Crystal record: Mn3NiSi4 (R3)

Mn3NiSi4 was derived from Fe3NiSi4 (R3; itself a constructed crystal) by replacing Fe by Mn.

VASP relaxed the cell in PBEsol, with PBE PAW potentials (Si, Mn_pv, Ni), a 500 eV cutoff, Gaussian smearing of 0.1 eV. That geometry also served for r2SCAN (GPAW) and rMS-RPBEl (VASP). A copy was also relaxed with the machine-learned potential SevenNet-0.

Computing times, on virtual CPUs of a shared Intel Xeon server
Method | k-points | One run
PBEsol (VASP) | 9×9×9 | not given
r2SCAN (GPAW) | 9×9×9 | 8.6 min on 8 CPUs
rMS-RPBEl (VASP) | 9×9×9 | not given
SevenNet-0 | n/a | under 1 s on 1 CPU
One run is the wall time to compute the 8-atom cell from scratch, at fixed geometry with those k-points, plus any analysis of its bands, orbitals and charges, which differs between methods.

The formation energy's elemental references include antiferromagnetic fcc Mn. rMS-RPBEl is a regularised meta-GGA “made simple”, meant for molecules on metals. The density of states is a broadened average over interpolated bands, and can be 20% or more from the value at the Fermi level itself. Bulk Mn3NiSi4 was computed with parallel spins. At its relaxed geometry under PBEsol, one antiparallel start ends within 15 meV per magnetic atom, so the true order is left open.

Property | Method and value
Formation energy (eV/atom) | PBEsol gives −0.568, SevenNet-0 gives −0.504
Spin moment per atom (μB) | PBEsol gives 0.13, r2SCAN gives 0.62, rMS-RPBEl gives 0.15
Volume per atom (Å³) | PBEsol gives 11.07, SevenNet-0 gives 11.43
Bulk modulus (GPa) | SevenNet-0 gives 173
Density of states at E_F (states/eV per atom) | PBEsol gives 0.73, r2SCAN gives 0.50, rMS-RPBEl gives 0.48

It has no band gap in PBEsol, and the states at the Fermi level are mainly Mn d.

At 0 K, SevenNet-0 finds no imaginary vibration in a supercell of 64 atoms.

The crystal is trigonal, R3 (No. 146, hexagonal axes), with a = 6.291 Å, c = 7.748 Å. Its sites are Si 3a (0, 0, 0.224), 9b (0.4344, 0.0597, 0.101); Mn 9b (0.2422, 0.2578, 0.001); Ni 3a (0, 0, 0.522).